Relaxed structures from a DFT study of the reaction Si-CH3 + HCl → Si-Cl + CH4 of one molecule with one Si-CH3 bond in organosilicate glass (SiCOH) with two methyl groups to three Si (modelled as Si27C18O45H54)

They can include metastable forms, forms that only their symmetry keeps from distorting, and reference structures, such as a clean host or a free molecule. Many lattices were held, and may come from another functional. Learned potentials proposed many of the starting structures, and made any amorphous part.

A cell of the film after the reaction, with the volatile product taken out (17 C, 1 Cl, 51 H, 45 O and 27 Si atoms), relaxed in r2SCAN+rVV10:
141
Lattice="12.0142 -0.9735 0.2358 -0.9962 12.2226 0.3549 0.2379 0.334 12.0871" pbc="T T T"
H 6.201 2.791 0.371
O 0.611 6.148 0.366
H 1.214 8.908 0.379
Si 2.093 5.551 0.619
H 3.614 1.68 0.666
H 7.882 2.497 0.846
O 4.227 8.787 0.988
Si 11.294 5.459 1.492
H 10.136 9.721 1.499
H 9.303 11.275 1.646
O 8.029 6.019 1.869
H -0.36 8.765 2.031
O 2.345 5.406 2.202
C 9.848 10.511 2.203
O 10.876 4.097 2.276
H 11.498 1.057 2.428
O 5.854 7.348 2.476
C -0.481 7.778 2.489
Si 4.722 8.501 2.488
H 9.771 1.377 2.6
H 10.757 10.976 2.594
Si 7.36 7.015 2.938
H 1.689 9.835 3.013
C 10.735 1.431 3.116
H 0.393 7.582 3.121
O 8.205 8.377 3.076
O 5.304 9.876 3.107
H 3.52 2.83 3.395
H 7.435 3.703 3.402
H 10.665 6.843 3.39
O 3.499 7.991 3.41
H 0.63 11.171 3.5
Si 11.114 3.164 3.596
Si 8.831 9.798 3.559
H 7.7 1.977 3.725
Si 2.146 4.86 3.721
C 1.506 10.585 3.788
H 2.369 11.258 3.814
H 5.859 0.326 3.931
O 0.636 4.297 3.87
H 10.701 0.763 3.982
H 4.448 4.234 3.954
O 7.598 10.776 4.008
C 3.508 3.682 4.08
C 7.454 2.939 4.187
O 7.34 6.218 4.334
Si 6.064 10.424 4.442
H 6.446 2.858 4.607
C 6.156 -0.343 4.744
Cl 1.385 1.272 4.748
O 10.142 3.663 4.8
O 2.285 6.121 4.753
Si 3.155 7.464 4.905
O 9.748 9.529 4.872
H 3.468 3.305 5.104
Si 1.23 9.776 5.421
H 6.754 0.233 5.455
Si 8.692 3.369 5.481
O -0.227 9.055 5.483
O 6.135 9.22 5.548
H 4.247 11.552 5.613
O 2.33 8.606 5.682
Si 8.007 6.242 5.809
O 9.401 7.051 5.772
O 4.506 7.174 5.758
Si 10.228 8.428 5.948
O 8.255 4.728 6.285
Si 5.694 7.995 6.504
Si 0.679 1.739 6.599
O 8.785 2.173 6.571
O 1.362 10.832 6.638
H 7.884 11.24 6.567
O 11.11 0.986 6.709
H 4.967 4.893 6.815
O 6.946 6.995 6.773
O 1.418 3.078 7.126
H 5.827 3.402 7.22
Si 9.616 1.034 7.374
H 1.305 6.2 7.351
O 10.019 9.039 7.425
O 1.011 0.498 7.569
H 4.095 3.544 7.554
C 5.043 4.09 7.554
C 7.82 11.613 7.593
H 2.952 5.763 7.808
H 6.768 11.632 7.897
O 5.238 8.517 7.963
H 4.019 0.345 8.125
C 1.91 5.73 8.134
Si 0.94 11.384 8.106
H 8.35 10.893 8.224
H 11.216 6.374 8.343
Si 1.3 4.029 8.46
O 9.739 1.439 8.943
Si 10.554 8.656 8.927
O 0.024 10.284 8.88
H 1.814 6.335 9.044
C 2.464 11.803 9.033
O 11.754 3.137 9.124
H 9.612 6.397 9.076
C 10.617 6.832 9.138
Si 5.495 4.695 9.241
H 3.116 10.933 9.162
O 5.406 6.311 9.394
Si 5.607 7.905 9.431
O 2.132 3.268 9.64
O 6.998 4.167 9.554
O 7.131 8.287 9.8
Si 10.502 2.491 9.927
O 9.533 9.386 9.959
H 2.221 12.213 10.015
H 11.05 6.531 10.097
O 9.488 3.699 10.289
O 4.531 4.072 10.396
O 4.607 8.605 10.49
H 7.186 11.3 10.611
H 1.538 9.137 10.703
Si 8.004 4.068 10.819
Si 8.169 9.068 10.783
Si 3.133 3.442 10.91
H 11.687 0.761 11.213
H 4.127 1.204 11.209
C 7.446 10.625 11.433
C 11.06 1.627 11.453
O 8.054 5.562 11.454
C 2.096 9.421 11.599
H 2.297 10.495 11.552
H 7.368 1.838 11.669
C 3.424 1.835 11.761
Si 3.662 8.487 11.802
H 2.491 1.277 11.899
H 10.199 1.275 12.031
O 2.449 4.454 11.984
O 8.572 8.076 12.013
H 6.541 10.428 12.018
H 11.636 2.308 12.09
C 7.43 2.851 12.081
O 3.414 6.904 12.08
H 8.166 11.144 12.072
Si 8.829 6.546 12.449
O 10.403 6.193 12.484

A cell of the film after the gas was taken out (18 C, 54 H, 45 O and 27 Si atoms), relaxed in r2SCAN+rVV10:
144
Lattice="12.0142 -0.9735 0.2358 -0.9962 12.2226 0.3549 0.2379 0.334 12.0871" pbc="T T T"
H 6.099 2.812 0.318
O 0.522 6.108 0.342
H 3.571 1.65 0.566
Si 2.014 5.53 0.58
H 7.774 2.537 0.825
O 4.089 8.788 0.952
Si 11.198 5.448 1.446
H 9.974 9.738 1.409
H 9.24 11.332 1.628
O 7.941 6.037 1.815
H -0.443 8.755 1.96
C 9.75 10.518 2.145
O 10.746 4.099 2.237
O 2.291 5.393 2.162
H 11.383 1.044 2.418
O 5.757 7.365 2.412
C -0.565 7.775 2.431
Si 4.614 8.508 2.442
H 10.695 10.913 2.527
H 9.66 1.374 2.589
Si 7.26 7.027 2.882
H 1.534 9.799 2.94
O 8.106 8.388 3.032
C 10.625 1.435 3.103
H 0.311 7.584 3.061
O 5.194 9.887 3.056
H 10.583 6.852 3.337
H 3.342 2.768 3.374
H 7.349 3.695 3.384
O 3.408 7.991 3.384
Si 8.727 9.814 3.503
H 0.664 11.255 3.451
Si 11.001 3.177 3.558
H 7.628 1.972 3.712
Si 2.054 4.856 3.677
C 1.462 10.559 3.722
H 2.406 11.115 3.728
O 0.535 4.309 3.801
H 5.748 0.342 3.889
O 7.49 10.79 3.947
H 10.583 0.783 3.981
H 4.326 4.116 3.97
H 1.056 2.037 4.105
C 3.354 3.617 4.065
C 7.373 2.933 4.171
O 7.23 6.226 4.279
Si 5.958 10.438 4.388
H 0.584 0.382 4.522
H 6.366 2.844 4.59
C 6.052 -0.33 4.697
O 2.209 6.107 4.714
H 2.233 0.932 4.846
C 1.186 1.242 4.838
O 10.054 3.677 4.779
O 9.648 9.56 4.818
Si 3.062 7.46 4.876
H 3.264 3.242 5.088
H 6.655 0.242 5.407
O -0.328 9.077 5.406
Si 1.139 9.776 5.36
Si 8.606 3.38 5.467
O 6.026 9.239 5.498
O 2.219 8.593 5.649
H 4.152 11.556 5.572
Si 7.91 6.26 5.749
O 9.304 7.068 5.688
O 4.411 7.184 5.735
Si 10.128 8.444 5.883
O 8.159 4.752 6.242
Si 0.603 1.722 6.512
Si 5.602 8.016 6.464
O 1.257 10.866 6.549
H 7.753 11.278 6.536
O 8.703 2.202 6.569
O 11.015 0.981 6.694
O 6.863 7.024 6.718
H 4.915 4.889 6.758
O 1.322 3.08 7.067
H 5.734 3.379 7.183
H 1.195 6.209 7.308
Si 9.533 1.044 7.36
O 9.918 9.042 7.363
O 0.934 0.507 7.548
H 4.003 3.57 7.505
C 4.966 4.091 7.505
C 7.705 11.638 7.568
H 2.849 5.762 7.729
O 5.157 8.537 7.926
H 6.657 11.667 7.882
Si 0.849 11.389 8.042
H 3.955 0.307 8.052
C 1.813 5.73 8.075
H 8.23 10.901 8.182
H 11.087 6.36 8.27
Si 1.206 4.024 8.397
O -0.051 10.257 8.792
O 9.644 1.44 8.934
Si 10.467 8.654 8.859
C 2.4 11.757 8.949
H 1.738 6.331 8.99
H 9.49 6.411 9.018
H 3.041 10.874 9.043
O 11.664 3.142 9.083
C 10.503 6.83 9.07
Si 5.421 4.702 9.189
O 5.347 6.319 9.333
Si 5.538 7.913 9.388
O 6.92 4.165 9.508
O 2.048 3.281 9.584
O 7.062 8.304 9.748
Si 10.422 2.498 9.9
O 9.466 9.396 9.902
H 2.184 12.145 9.947
H 10.941 6.521 10.024
O 9.409 3.707 10.266
O 4.445 4.098 10.342
O 4.544 8.595 10.462
H 1.473 9.099 10.58
H 7.101 11.31 10.573
Si 8.103 9.082 10.729
Si 3.053 3.445 10.847
Si 7.92 4.077 10.779
H 4.061 1.209 11.087
H 11.614 0.776 11.188
C 10.995 1.647 11.429
O 7.962 5.578 11.402
C 7.386 10.638 11.39
C 1.996 9.39 11.495
H 2.188 10.466 11.451
H 7.287 1.854 11.65
C 3.365 1.824 11.664
Si 3.565 8.474 11.748
H 2.436 1.259 11.802
H 10.139 1.306 12.021
H 11.584 2.331 12.05
C 7.335 2.874 12.049
O 2.374 4.43 11.951
O 3.319 6.89 12.029
O 8.504 8.088 11.96
H 6.497 10.436 11.998
H 8.118 11.164 12.009
H 1.324 9.207 12.339
O 10.318 6.191 12.43
Si 8.746 6.556 12.395

A cell of the film with the gas or its products, at a minimum along the reaction's path (18 C, 1 Cl, 55 H, 45 O and 27 Si atoms), relaxed in r2SCAN+rVV10:
146
Lattice="12.1381 -0.1756 0.0355 -0.1779 12.2876 0.3125 0.0369 0.3095 12.2571" pbc="T T T"
O 11.681 0.346 0.093
H 9.202 3.149 0.301
O 1.032 7.102 0.328
Si 0.283 11.489 0.308
H 5.372 10.861 0.509
H 8.809 1.453 0.646
C 9.626 2.181 0.577
H 10.907 4.818 0.583
O 1.774 11.902 0.682
O 7.008 4.546 1.01
O 3.859 1.188 1.177
Si 10.696 9.062 1.188
Si 5.306 1.886 1.273
O 4.474 6.753 1.301
Si 3.273 11.903 1.266
O 11.845 10.215 1.392
H 0.053 4.243 1.494
C 11.468 4.888 1.519
O 6.385 0.731 1.644
H 10.054 2.29 1.578
Si 0.161 6.689 1.638
H 8.781 10.543 1.554
H 8.313 8.845 1.705
O 11.183 7.681 1.874
C 9.103 9.567 1.932
H 10.763 4.742 2.343
O 5.385 3.04 2.413
Si 6.528 4.218 2.552
O 3.302 11.212 2.723
Si 4.924 6.793 2.847
O 1.147 6.646 2.923
H 11.368 0.994 3.049
H 9.182 9.638 3.022
O 6.435 10.665 3.046
O 5.863 8.097 3.084
H 11.023 11.547 3.052
H 8.504 2.901 3.188
O 5.804 5.5 3.22
O 8.355 0.322 3.258
Si 6.626 12.253 3.31
C 11.162 0.025 3.516
O 2.176 8.999 3.535
C 7.963 3.76 3.589
H 8.65 4.613 3.643
H 1.634 1.279 3.834
O 3.628 6.825 3.812
Si 2.126 7.429 3.93
Si 5.946 9.431 3.979
Si 3.052 10.275 3.997
H 1.527 3.02 4.169
Si 9.539 0.092 4.346
O 5.899 0.412 4.266
C 1.926 2.065 4.533
H 3.02 2.14 4.506
H 10.818 7.177 4.502
H 11.783 12.1 4.542
H 7.653 3.518 4.609
H 10.919 5.406 4.6
O 4.481 9.757 4.581
C 10.904 6.33 5.187
O 6.986 9.265 5.206
O 2.339 11.086 5.178
O 9.477 1.316 5.412
O 1.572 7.252 5.433
O 9.014 10.96 5.437
H 10.482 10.134 5.674
H 10.007 6.314 5.817
Cl 11.691 9.644 5.75
Si 5.841 0.32 5.907
H 5.548 2.717 6.229
Si 0.284 6.586 6.194
Si 7.75 10.271 6.246
Si 1.358 1.767 6.262
O 11.88 1.663 6.426
H 7.251 2.254 6.449
C 6.219 1.957 6.647
H 9.885 4.099 6.574
O 0.704 5.057 6.574
Si 2.717 11.483 6.721
O 6.747 11.472 6.686
O 4.2 12.153 6.701
Si 10.304 1.698 6.771
O 1.827 0.327 6.852
H 3.797 5.421 6.983
O 2.042 2.896 7.218
H 8.979 8.45 7.256
C 9.813 3.361 7.378
O 0.053 7.409 7.57
H 3.432 9.303 7.565
C 8.37 9.274 7.646
H 6.059 1.931 7.729
Si 1.686 4.401 7.693
O 9.919 0.529 7.839
H 8.792 3.374 7.771
H 1.69 9.548 7.784
C 2.667 10.036 7.843
C 3.225 5.392 7.917
H 10.493 3.67 8.179
H 2.983 6.424 8.195
H 7.537 8.845 8.211
H 8.995 9.855 8.327
H 3.868 4.979 8.702
H 2.833 10.332 8.884
O 0.816 4.306 9.075
H 9.566 6.672 9.125
Si 11.874 7.494 9.163
Si 9.575 0.257 9.397
O 11.554 9.086 9.363
H 7.051 11.855 9.418
H 6.919 4.204 9.51
H 7.34 1.268 9.597
C 7.768 0.271 9.748
H 10.675 5.419 9.711
C 10.446 6.489 9.75
H 2.206 1.668 10.025
O 1.091 7.334 9.952
H 3.438 2.939 10.051
O 9.971 11.071 10.086
O 10.316 1.42 10.258
H 8.01 5.323 10.334
H 6.194 7.947 10.272
C 7.494 4.364 10.43
H 8.25 3.577 10.496
C 2.54 2.567 10.556
Si 1.217 3.835 10.584
Si 11.135 10.065 10.567
H 10.187 6.758 10.78
O 0.255 11.13 11.076
H 7.405 12.28 11.104
O 3.331 7.271 11.234
O 12.009 3.106 11.341
Si 1.792 6.782 11.287
O 1.7 5.168 11.39
C 6.083 8.037 11.358
H 4.527 11.911 11.412
H 2.824 2.291 11.573
O 5.101 5.38 11.573
H 5.895 9.087 11.594
Si 10.957 1.917 11.665
H 7.039 7.758 11.818
O 10.578 9.179 11.819
Si 6.344 4.37 11.859
Si 4.74 6.927 11.951
O 5.751 2.863 12.108
H 3.971 10.372 12.088
C 4.416 11.342 12.342

A cell of the film with the gas or its products, at a minimum along the reaction's path (18 C, 1 Cl, 55 H, 45 O and 27 Si atoms), relaxed in r2SCAN+rVV10:
146
Lattice="12.1381 -0.1756 0.0355 -0.1779 12.2876 0.3125 0.0369 0.3095 12.2571" pbc="T T T"
H 10.819 5.216 0.243
O 1.183 7.356 0.265
O 2.138 11.853 0.359
C 4.598 10.569 0.522
H 4.129 9.578 0.553
H 9.385 3.086 0.738
C 9.999 2.2 0.923
Si 10.815 9.436 0.892
O 4.247 1.021 1.009
H 5.569 10.507 1.017
O 7.148 4.56 1.147
H 8.376 9.513 1.067
O -0.096 10.655 1.107
H 9.104 11.129 1.148
H 9.325 1.37 1.165
C 11.325 5.242 1.212
O 4.646 6.767 1.246
Si 5.628 1.793 1.276
H 11.993 4.379 1.258
Si 3.462 11.798 1.281
Si 0.134 6.96 1.444
C 9.209 10.089 1.482
O 11.194 8.024 1.627
O 6.745 0.73 1.803
H 10.607 2.399 1.811
H 10.561 5.128 1.99
O 5.47 2.98 2.376
H 9.703 7.427 2.424
Si 6.556 4.194 2.64
H 9.102 10.083 2.566
O 0.956 6.801 2.829
Si 4.908 6.768 2.83
O 3.063 11.449 2.815
Cl 8.52 7.134 2.883
O 5.718 8.109 3.232
O 6.488 10.638 3.224
O 5.757 5.465 3.261
O 2.185 9.052 3.338
O 8.655 0.009 3.448
H 8.464 2.83 3.353
Si 6.893 12.194 3.469
O 3.493 6.746 3.606
H 11.427 11.712 3.592
C 7.88 3.651 3.783
Si 2.071 7.493 3.764
H 8.559 4.476 4.013
Si 2.903 10.353 3.98
H 0.402 1.409 4.089
Si 5.83 9.447 4.114
H 2.06 2.016 4.197
H 10.826 10.166 4.189
O 6.239 0.503 4.408
H 0.701 3.128 4.418
H 10.886 5.967 4.435
C 11.007 11.21 4.469
C 1.052 2.108 4.618
O 4.349 9.907 4.568
H 7.447 3.289 4.72
H 10.788 7.68 4.86
Si 9.44 11.968 5.045
O 2.077 10.947 5.227
C 10.925 6.673 5.269
O 1.611 7.383 5.298
H 11.769 11.201 5.254
O 6.716 9.223 5.442
O 9.811 1.092 5.511
O 4.13 0.187 5.943
H 10.071 6.467 5.922
Si 5.73 0.389 5.959
H 10.201 4.103 5.954
O 8.683 10.904 6.017
Si 0.376 6.746 6.145
Si 1.095 1.814 6.437
H 5.661 2.788 6.441
O 0.759 5.2 6.484
Si 7.344 10.198 6.603
Si 2.631 11.602 6.629
H 3.864 5.454 6.738
O 1.678 0.351 6.831
C 9.732 3.638 6.825
H 8.655 3.82 6.773
C 6.118 1.91 6.911
Si 10.177 1.858 6.901
H 7.194 2.069 7.01
O 6.258 11.367 6.952
O 2.036 2.963 7.117
O 11.768 1.721 7.173
O 0.299 7.624 7.497
H 3.801 9.668 7.543
Si 1.762 4.499 7.568
H 10.128 4.136 7.718
C 3.354 5.416 7.707
H 8.326 8.31 7.756
H 5.701 1.821 7.921
C 2.98 10.309 7.88
H 3.178 6.447 8.036
H 2.099 9.683 8.038
O 9.362 1.135 8.106
C 7.709 9.161 8.064
H 4.028 4.942 8.43
H 6.774 8.771 8.474
H 8.241 9.704 8.849
H 3.257 10.751 8.844
O 0.938 4.502 8.973
H 9.787 6.923 8.99
Si -0.045 7.929 9.037
O 11.808 9.36 9.151
Si 9.438 0.393 9.542
H 7.365 4.241 9.644
H 10.876 5.707 9.678
C 10.643 6.777 9.657
O 10.115 11.3 9.672
H 6.977 11.801 9.665
O 1.292 7.602 9.9
H 2.286 1.886 10.049
H 3.453 3.202 10.27
H 6.558 7.614 10.277
Si 11.295 10.386 10.275
H 7.21 0.949 10.394
C 7.557 12.312 10.441
Si 1.173 4.028 10.51
H 8.219 5.52 10.519
O 10.208 1.349 10.6
C 2.511 2.78 10.64
C 7.833 4.5 10.601
H 8.682 3.826 10.746
H 10.335 7.091 10.66
O 0.356 11.504 10.816
O 11.878 3.328 11.114
Si 1.9 6.942 11.235
O 3.494 7.18 11.194
C 6.271 7.9 11.293
H 6.007 8.96 11.289
H 7.573 11.674 11.332
O 1.568 5.366 11.355
O 10.741 9.504 11.535
O 5.275 5.265 11.632
H 2.679 2.475 11.676
H 4.794 11.137 11.726
Si 11.101 2.053 11.754
Si 4.907 6.835 11.915
H 7.151 7.773 11.937
Si 6.601 4.362 11.955
O 6.163 2.792 12.145
O 0.093 1.18 12.24
Si 0.61 12.034 12.337

A cell of the film with the gas or its products, at a minimum along the reaction's path (18 C, 1 Cl, 55 H, 45 O and 27 Si atoms), relaxed in r2SCAN+rVV10:
146
Lattice="12.1381 -0.1756 0.0355 -0.1779 12.2876 0.3125 0.0369 0.3095 12.2571" pbc="T T T"
O 1.163 7.634 0.226
Si 0.158 11.949 0.389
H 9.223 3.37 0.597
C 4.006 10.636 0.636
H 8.903 1.627 0.709
C 9.692 2.387 0.699
H 3.536 9.651 0.749
H 11.406 4.909 0.859
H 5.052 10.559 0.949
O 6.954 4.557 1.133
C 10.994 5.898 1.062
Si 10.49 9.543 1.087
O 3.916 1.095 1.158
O 11.092 11.054 1.248
O 1.548 11.929 1.176
Si 5.333 1.838 1.328
O 4.561 6.869 1.271
H 8.087 10.039 1.311
Si 0.126 7.327 1.45
H 8.45 8.336 1.626
Si 3.098 11.887 1.631
H 10.184 2.357 1.675
O 6.474 0.756 1.761
O 11.516 8.545 1.849
C 8.808 9.361 1.774
H 10.269 5.817 1.878
O 5.298 3.009 2.458
H 0.138 3.818 2.664
Si 6.409 4.207 2.65
O 1.014 6.895 2.743
Si 4.873 6.845 2.848
H 8.808 9.554 2.851
O 8.574 0.042 3.185
H 11.73 0.132 3.241
O 5.794 8.124 3.223
O 6.33 10.692 3.218
O 3.154 11.572 3.226
H 10.655 4.099 3.282
O 5.655 5.502 3.267
H 8.375 2.904 3.35
Si 6.782 12.242 3.393
O 2.144 9.184 3.482
C 11.594 3.618 3.551
O 3.489 6.897 3.675
H 11.402 2.584 3.841
C 7.782 3.727 3.758
Si 2.036 7.591 3.771
H 11.187 10.711 3.814
H 1.543 1.335 3.892
H 8.45 4.578 3.93
Si 5.85 9.447 4.14
H 1.864 3.05 4.201
Si 2.943 10.361 4.266
C 11.131 11.705 4.266
O 6.282 0.566 4.417
H 12.043 4.149 4.391
H 3.072 1.833 4.61
C 1.996 2.04 4.594
H 7.4 3.404 4.731
O 4.382 9.77 4.737
Si 9.423 12.135 4.766
H 11.762 11.689 5.162
O 9.553 1.249 5.285
Cl 10.67 6.916 5.265
O 1.514 7.413 5.283
O 6.865 9.239 5.376
O 2.166 10.849 5.591
O 8.852 10.928 5.698
Si 5.89 0.38 5.995
H 10.134 4.243 6.042
Si 0.306 6.95 6.228
Si 1.335 1.889 6.308
O 4.133 12.358 6.405
O 11.859 1.682 6.463
H 5.746 2.775 6.456
Si 7.6 10.232 6.457
Si 10.258 1.859 6.624
O 0.561 5.412 6.645
H 3.715 5.591 6.673
C 6.236 1.919 6.935
C 9.818 3.623 6.885
O 6.541 11.393 6.906
Si 2.76 11.642 6.905
O 1.883 0.518 7.004
H 7.306 2.117 7.01
H 8.743 3.764 7.029
O 1.886 3.154 7.173
O 0.245 7.939 7.49
H 8.897 8.507 7.54
Si 1.647 4.68 7.64
C 3.249 5.589 7.665
H 10.33 3.994 7.781
O 9.701 0.962 7.861
H 5.832 1.83 7.949
C 8.162 9.241 7.886
H 3.11 6.629 7.981
H 3.679 9.655 7.996
H 7.326 8.701 8.339
C 3.075 10.511 8.315
H 3.945 5.117 8.367
H 9.919 6.735 8.679
H 8.636 9.862 8.652
H 2.143 10.137 8.747
O 0.923 4.689 9.088
Si 12.032 7.905 9.106
H 3.622 11.037 9.105
Si 9.554 0.591 9.424
O 11.761 9.489 9.382
H 7.022 4.295 9.619
C 10.565 6.876 9.552
H 7.092 11.984 9.573
C 7.791 0.4 9.918
H 7.258 1.355 9.885
H 10.858 5.883 9.907
O 1.245 7.667 9.867
O 10.14 11.464 9.976
H 2.077 2.038 10.181
O 10.265 1.763 10.297
H 9.971 7.367 10.329
H 6.394 7.878 10.269
H 3.34 3.26 10.424
H 8.086 5.374 10.528
H 8.302 3.619 10.637
Si 1.13 4.251 10.639
C 7.557 4.416 10.569
Si 11.235 10.446 10.562
C 2.367 2.906 10.783
O 11.784 3.705 11.234
O 3.469 7.43 11.187
O 0.313 11.469 11.217
Si 1.881 7.148 11.252
C 6.241 8.017 11.343
H 7.545 12.312 11.259
O 1.615 5.568 11.465
H 6.056 9.081 11.525
Si 10.962 2.364 11.636
O 5.115 5.402 11.618
O 10.546 9.527 11.728
H 2.5 2.582 11.818
H 4.013 11.202 11.828
Si 4.838 6.984 11.933
H 7.172 7.746 11.853
Si 6.349 4.383 11.953
O 12.094 1.327 12.163
O 5.781 2.86 12.178
H 10.487 6.528 12.423

A cell of the film after the reaction, with the volatile product taken out (17 C, 1 Cl, 51 H, 45 O and 27 Si atoms), relaxed in r2SCAN+rVV10:
141
Lattice="12.1381 -0.1756 0.0355 -0.1779 12.2876 0.3125 0.0369 0.3095 12.2571" pbc="T T T"
O 12.076 0.843 0.062
H 10.735 5.276 0.386
H 3.988 9.726 0.599
C 4.452 10.72 0.552
O 1.952 11.964 0.644
H 9.279 3.264 0.662
C 9.85 2.352 0.848
H 9.14 1.536 1.027
Si 10.691 9.452 1.044
H 5.451 10.655 0.991
O 4.161 1.164 1.068
O 7.124 4.683 1.136
Si 5.557 1.924 1.304
H 11.991 4.433 1.295
C 11.328 5.302 1.305
O 4.598 6.902 1.278
O 11.758 10.668 1.298
Si 0.147 7.026 1.447
H 8.317 9.037 1.415
H 8.661 10.774 1.418
Si 3.372 11.938 1.406
O 11.276 8.099 1.708
C 9.035 9.797 1.741
O 6.68 0.861 1.816
H 10.418 2.501 1.772
H 10.643 5.204 2.155
O 5.451 3.115 2.408
Si 6.553 4.316 2.64
O 1.122 6.855 2.736
Si 4.949 6.914 2.848
H 9.043 9.792 2.834
O 3.143 11.596 2.978
Si 7.048 0.043 3.163
O 5.842 8.225 3.189
O 6.42 10.789 3.238
O 5.781 5.599 3.262
O 2.187 9.187 3.334
O 8.646 0.111 3.392
H 8.482 2.971 3.354
H 11.445 11.831 3.619
O 3.58 6.95 3.706
Si 2.109 7.619 3.74
C 7.907 3.809 3.761
H 8.596 4.64 3.942
H 0.351 1.585 3.971
H 2.02 2.165 4.072
Si 5.862 9.545 4.115
Si 2.933 10.428 4.063
H 0.677 3.299 4.287
H 10.867 10.314 4.303
O 6.285 0.655 4.451
C 1.014 2.276 4.494
C 11.014 11.379 4.516
O 4.365 9.898 4.616
H 7.503 3.491 4.727
Si 9.42 12.133 5.014
Cl 10.737 6.882 5.127
O 1.554 7.513 5.253
O 2.098 10.953 5.334
H 11.751 11.438 5.323
O 9.745 1.288 5.44
O 6.794 9.331 5.413
O 4.127 0.292 5.905
Si 5.729 0.484 5.98
O 8.664 11.097 6.016
H 10.042 4.319 6.117
Si 0.344 6.944 6.144
Si 1.056 1.998 6.315
H 5.704 2.872 6.521
O 0.633 5.399 6.508
Si 7.367 10.319 6.593
O 1.653 0.55 6.736
H 3.759 5.66 6.71
Si 2.617 11.759 6.666
Si 10.129 1.987 6.861
C 9.601 3.744 6.935
H 8.517 3.878 6.902
O 6.22 11.429 6.947
C 6.101 1.968 6.995
O 1.99 3.164 6.978
O 11.735 1.911 7.056
H 7.173 2.087 7.165
Si 1.682 4.654 7.534
O 0.201 7.859 7.452
C 3.254 5.601 7.68
H 8.526 8.525 7.707
H 3.686 9.867 7.78
H 9.97 4.175 7.874
O 9.398 1.135 8.038
H 5.618 1.867 7.974
H 3.074 6.621 8.035
C 7.791 9.271 8.029
C 2.941 10.618 8.063
H 3.936 5.116 8.389
H 6.899 8.74 8.374
H 2.026 10.103 8.365
O 0.879 4.553 8.943
H 8.216 9.832 8.864
H 3.318 11.164 8.935
H 9.751 7.022 9.022
Si -0.077 8.024 9.043
O 11.792 9.435 9.316
Si 9.436 0.489 9.519
H 7.234 4.349 9.629
H 10.863 5.765 9.595
C 10.633 6.834 9.642
H 6.965 11.903 9.664
O 1.299 7.601 9.799
O 10.099 11.379 9.763
H 2.096 1.871 10.027
C 7.72 0.167 10.102
H 3.353 3.118 10.146
H 7.197 1.107 10.309
H 6.42 7.814 10.258
Si 11.232 10.45 10.43
O 10.193 1.511 10.523
Si 1.138 4.087 10.48
H 8.145 5.604 10.479
C 2.408 2.766 10.578
C 7.737 4.593 10.572
H 8.574 3.898 10.689
H 10.373 7.092 10.675
O 0.294 11.551 10.999
O 11.835 3.469 11.13
Si 1.879 7 11.181
O 3.459 7.32 11.205
O 1.635 5.407 11.295
C 6.214 8.045 11.306
H 7.545 11.868 11.341
H 5.97 9.108 11.379
H 2.61 2.48 11.614
Si 11.018 2.201 11.734
O 5.223 5.405 11.659
O 10.603 9.595 11.669
H 4.588 11.298 11.751
Si 4.86 6.975 11.942
H 7.137 7.871 11.871
Si 6.538 4.481 11.957
O 6.076 2.92 12.165
O 1.118 7.71 12.418
Si 0.447 12.149 12.51
